Relaxed surfaces of YIrW3O12 (R-3)

Miller indices refer to the conventional cell with roughly a = 9.6 Å, c = 25.3 Å. A slab's termination, or an adsorbate's site, needn't be the most stable one. Unless it was free, the lattice is the bulk crystal's, which may come from another functional.

A (01-12) slab (4 Ir, 48 O, 12 W and 4 Y atoms), relaxed in r2SCAN:
68
Lattice="9.573 0 0 0 10.079 0 0 0 29.432" pbc="T T F"
O 1.499 7.056 8.001
O 4.181 0.609 8.144
O 1.743 1.443 9.403
O 1.213 4.564 9.427
W 1.579 6.331 9.547
W 3.41 0.828 9.651
Y 0.122 2.771 9.994
O 6.051 6.351 10.018
O 7.922 4.159 10.102
O 8.335 1.029 10.199
O 3.232 6.518 10.234
Ir 4.727 7.82 10.252
O 6.229 9.144 10.282
O 4.324 2.026 10.61
O 0.351 7.168 10.584
O 3.362 9.296 10.561
W 6.942 5.245 11.101
W 7.404 10.036 11.275
O 0.485 2.936 12.128
O 5.82 4.28 12.071
O 7.959 6.162 12.242
O 4.657 7.895 12.174
O 8.473 8.929 12.159
O 6.517 0.955 12.444
Ir 9.566 7.307 12.542
Y 4.81 2.418 12.76
O 1.652 8.395 12.781
O 1.077 5.658 12.892
O 3.515 0.577 13.02
W 3.336 8.885 13.024
O 2.987 3.564 13.435
W 1.259 3.958 13.382
O 9.104 7.414 14.5
O 3.766 8.424 14.667
O 5.807 2.642 14.765
O 0.468 3.651 14.932
O 6.586 7.502 15.997
W 8.314 7.107 16.05
O 6.058 0.41 16.412
W 6.237 2.181 16.408
O 8.496 5.407 16.54
O 7.921 2.671 16.651
Y 4.763 8.648 16.672
Ir 0.007 3.759 16.89
O 3.056 0.032 16.988
O 1.614 4.904 17.19
O 1.1 2.136 17.273
O 4.916 3.171 17.258
O 9.088 8.13 17.304
O 3.753 6.786 17.361
W 2.169 1.03 18.157
W 2.631 5.821 18.331
O 9.222 3.898 18.848
O 5.249 9.04 18.822
O 6.211 1.769 18.871
O 3.344 1.922 19.15
Ir 4.846 3.246 19.179
O 6.341 4.548 19.198
O 1.238 10.037 19.233
O 1.651 6.907 19.33
O 3.522 4.715 19.414
Y 9.451 8.295 19.438
W 6.163 0.159 19.781
W 7.994 4.735 19.885
O 8.36 6.501 20.005
O 7.83 9.623 20.029
O 5.392 0.378 21.288
O 8.074 4.009 21.431

A (2-1-13) slab (6 Ir, 72 O, 18 W and 6 Y atoms), relaxed in r2SCAN with the first 38 atoms held:
102
Lattice="10.079 0 0 4.5462 15.9454 0 0 0 28.2578" pbc="T T F"
O 7.813 4.138 11.812
Ir 7.502 15.103 11.78
Ir 3.564 4.731 12.316
O 13.331 15.695 12.283
O 8.51 9.452 12.462
O 9.166 14.426 12.639
O 6.435 13.852 12.91
O 2.812 0.557 13.194
O 5.244 4.056 13.153
O 2.513 3.462 13.435
W 7 3.892 13.369
O 11.081 12.394 13.36
O 3.447 6.13 13.728
Y 12.608 10.773 13.822
O 4.3 12.115 13.751
O 7.334 2.244 13.95
O 10.362 1.724 14.001
W 10.171 13.794 13.958
W 2.047 1.883 14.096
W 9.019 9.33 14.162
O 3.732 8.969 14.308
O 10.782 9.489 14.257
W 5.44 13.364 14.3
Y 8.537 0.44 14.436
O 7.619 5.083 14.53
O 11.312 15.044 14.506
O 8.553 7.751 14.823
W 4.065 7.321 14.889
O 4.53 14.764 14.898
O 5.822 7.157 15.104
O 8.254 10.656 15.064
O 9.177 13.306 15.347
O 6.446 12.733 15.619
O 2.555 1.761 15.796
Ir 7.502 6.482 15.942
O 12.36 11.463 15.974
O 3.252 7.075 16.446
Ir 8.11 12.056 16.478
O 7.921 12.853 7.69
O 3.758 2.056 8.393
O 4.697 6.988 8.501
O 1.86 6.323 8.776
O 5.271 12.641 8.777
O 3.269 10.61 8.955
O 6.648 5.038 9.127
W 7.072 12.522 9.133
Ir 13.524 12.651 9.288
O 10.423 10.13 9.535
O 9.861 4.569 9.555
O 13.67 14.616 9.598
Y 8.012 3.446 9.748
O 7.508 10.875 9.687
W 5.689 6.423 9.762
O 6.207 2.172 9.88
O 9.169 1.537 10.028
W 4.417 1.997 9.969
W 10.955 5.898 10.099
W 11.958 10.832 10.091
O 6.845 7.749 10.188
O 11.811 12.693 10.206
Y 8.57 9.037 10.33
O 7.539 13.712 10.384
O 9.947 7.336 10.521
O 4.034 0.411 10.73
W 14.15 15.906 10.721
O 3.696 3.342 10.934
O 5.828 15.842 10.987
O 4.702 5.932 11.208
O 1.886 5.383 11.512
O 12.372 10.19 11.688
O 8.773 1.023 16.57
O 9.179 5.831 16.746
O 6.364 5.281 17.05
O 7.37 7.871 17.324
O 9.783 11.317 17.271
O 7.032 10.802 17.527
W 11.541 11.253 17.536
O 1.119 3.877 17.737
Y 2.496 2.176 17.928
O 8.073 13.446 17.874
O 4.221 3.464 18.07
O 13.88 14.466 18.051
W 9.186 0.381 18.167
W 10.19 5.315 18.159
O 11.976 9.676 18.23
W 6.649 9.216 18.289
O 4.859 9.041 18.378
W 5.376 4.79 18.496
Y 3.054 7.767 18.51
O 3.557 0.338 18.571
O 0.643 1.083 18.723
O 11.284 6.644 18.702
O 12.021 12.543 18.66
Ir 12.167 14.508 18.97
O 4.418 6.175 19.13
W 8.539 14.637 19.125
O 7.796 0.603 19.303
O 9.205 4.89 19.481
O 10.341 14.517 19.481
O 6.368 4.225 19.757
O 7.307 9.157 19.865
O 7.691 14.306 20.568

A (10-14) slab (6 Ir, 72 O, 18 W and 6 Y atoms), relaxed in r2SCAN:
102
Lattice="9.573 0 0 0 13.9006 0 0 0 29.6933" pbc="T T F"
O 0.229 1.16 7.704
O 2.689 2.588 7.936
O 9.021 10.852 7.857
Y 0.147 12.923 8.138
O 7.532 5.345 8.167
O 6.487 9.631 8.29
O 0.38 4.221 8.367
W 1.092 2.549 8.527
Ir 9.289 6.024 8.588
O 8.716 7.86 8.611
O 2.099 12.488 8.736
W 8.113 9.568 8.781
O 1.516 6.628 9.026
O 5.535 3.541 9.105
O 3.63 10.085 9.276
W 6.834 4.481 9.678
O 8.606 13.159 9.941
W 2.778 11.365 10.018
O 1.174 2.172 10.266
O 7.971 3.349 10.492
O 8.139 10.034 10.525
O 6.178 5.63 10.887
W 1.271 6.589 10.867
O 1.362 10.688 10.876
O 3.859 12.276 11.116
O 2.962 6.586 11.399
O 0.468 8.08 11.432
O 0.602 5.117 11.62
W 8.217 13.207 11.688
O 6.457 13.206 11.88
Y 9.565 2.968 12.018
Ir 9.494 9.927 11.998
O 8.859 0.804 12.362
O 8.978 11.809 12.506
O 4.463 3.608 12.645
Y 4.755 5.891 12.553
O 4.124 0.69 12.707
Ir 4.775 12.704 12.81
O 5.485 10.851 12.923
O 5.386 7.983 12.954
O 7.996 9.263 13.121
O 1.86 2.492 13.168
W 3.601 2.248 13.397
O 1.204 9.929 13.531
W 6.273 9.39 13.567
O 3.106 12.167 13.766
O 8.45 3.573 13.866
O 6.31 5.47 14.177
O 3.373 5.912 14.361
O 5.66 13.105 14.546
W 2.164 10.934 14.65
W 7.409 4.397 15.044
O 3.913 2.227 15.147
O 6.2 9.419 15.333
O 3.263 9.862 15.516
O 1.123 11.758 15.828
O 6.467 3.165 15.928
W 3.3 5.941 16.127
O 8.369 5.403 16.162
W 5.972 13.083 16.296
O 7.713 12.839 16.526
O 1.577 6.068 16.572
O 4.187 7.348 16.74
O 4.088 4.481 16.77
Ir 4.797 2.627 16.884
O 5.449 0.74 16.986
O 5.11 11.724 17.048
Y 4.818 9.44 17.14
O 0.595 3.523 17.187
O 0.714 0.627 17.331
Ir 0.079 5.405 17.695
Y 0.008 12.364 17.675
O 3.116 2.126 17.814
W 1.356 2.124 18.005
O 8.971 10.215 18.073
O 9.105 7.252 18.261
O 6.611 8.746 18.294
O 5.714 3.056 18.578
O 8.211 4.644 18.817
W 8.302 8.742 18.827
O 3.395 9.702 18.807
O 1.434 5.298 19.169
O 1.602 11.982 19.201
O 8.399 13.159 19.427
W 6.795 3.967 19.676
O 0.967 2.173 19.752
W 2.739 10.851 20.015
O 5.943 5.247 20.417
O 4.038 11.79 20.589
O 8.057 8.704 20.667
W 1.46 5.763 20.913
O 7.474 2.844 20.958
O 0.857 7.472 21.082
Ir 0.284 9.308 21.105
W 8.481 12.783 21.167
O 9.193 11.11 21.327
O 3.086 5.701 21.403
O 2.041 9.987 21.526
Y 9.426 2.408 21.556
O 0.552 4.48 21.836
O 6.884 12.743 21.758
O 9.344 0.271 21.989

A (02-21) slab (6 Ir, 72 O, 18 W and 6 Y atoms), relaxed in r2SCAN with the first 40 atoms held:
102
Lattice="9.573 0 0 -4.7865 17.082 0 0 0 28.9336" pbc="T T F"
O 3.815 0.366 11.912
O 4.472 3.19 11.941
O 8.334 2.137 12.151
O 6.025 5.733 12.692
O 0.315 4.68 12.902
O 0.972 7.505 12.931
O 6.404 0.185 13.016
O -1.629 14.954 13.025
Ir 0 16.1 13.016
O 4.188 10.522 13.102
W -3.339 14.565 13.298
O -0.646 9.723 13.498
W 7.448 1.516 13.562
O 2.95 5.565 13.714
W 1.213 5.949 13.755
Y 4.786 4.325 13.886
O 0.983 14.773 14.129
O 6.447 2.813 14.241
O -3.441 13.016 14.155
O -4.141 15.828 14.256
O 3.126 12.928 14.693
O -0.646 16.995 14.677
O 8.59 0.968 14.804
O 3.441 2.725 14.779
Y 4.786 11.416 15.048
W -1.213 9.792 15.178
O 6.623 10.175 15.219
O 0.646 6.018 15.435
W 2.125 14.225 15.371
W 3.339 1.176 15.636
O 5.385 5.218 15.831
O 1.629 0.787 15.909
O 3.169 15.556 15.917
Ir 4.786 16.723 15.918
O -0.972 8.236 16.003
O -0.315 11.06 16.031
O 3.548 10.008 16.242
O 1.238 13.604 16.782
O 5.101 12.551 16.993
O -3.815 15.375 17.021
O 2.149 6.933 7.993
O -1.385 10.737 8.017
O 0.472 15.692 8.542
O 6.364 8.998 9.31
O 4.107 1.866 9.441
W -2.24 10.518 9.475
O 3.093 14.794 9.463
O 5.963 6.243 9.565
W 1.868 6.739 9.661
O 6.217 11.939 9.745
W 1.581 15.814 9.849
O 6.864 0.375 10.001
O 1.16 5.13 9.975
Ir 5.006 7.817 10.002
Y 4.638 13.498 9.972
O 0.762 8.075 10.177
O 3.936 9.445 10.412
O 3.447 6.85 10.62
O 7.898 4.937 10.751
O -1.068 10.243 10.811
O 3.257 12.176 10.932
Y 0.033 3.551 11.043
W 3.563 1.932 11.057
O 1.788 2.316 11.056
W 6.867 6.294 11.229
O 0.71 15.261 11.395
W 3.218 10.531 11.619
O -1.591 7.622 11.68
O 5.41 14.446 11.709
Ir -0.029 8.859 11.82
O 1.549 10.049 11.938
O -1.549 5.692 16.996
Ir 0.029 6.881 17.113
O 4.162 1.295 17.225
W 6.355 5.21 17.314
O 1.591 8.118 17.254
O 8.863 0.48 17.538
W 2.706 9.446 17.704
Y -0.033 12.19 17.89
O -1.788 13.425 17.877
W -3.563 13.809 17.876
O 6.316 3.565 18.001
O 1.068 5.497 18.123
O 1.675 10.804 18.183
O 6.126 8.891 18.314
O 5.637 6.295 18.521
O -0.762 7.665 18.757
Ir 4.567 7.924 18.932
O 2.709 15.366 18.933
Y 4.935 2.242 18.962
O -1.16 10.611 18.959
W 3.205 17.009 19.085
O 3.356 3.802 19.189
W -1.868 9.002 19.272
O 3.61 9.498 19.368
O 6.48 0.947 19.471
W 2.24 5.223 19.458
O 5.466 13.874 19.492
O 3.209 6.743 19.624
O 9.101 0.049 20.391
O 1.385 5.004 20.917
O -2.149 8.807 20.941
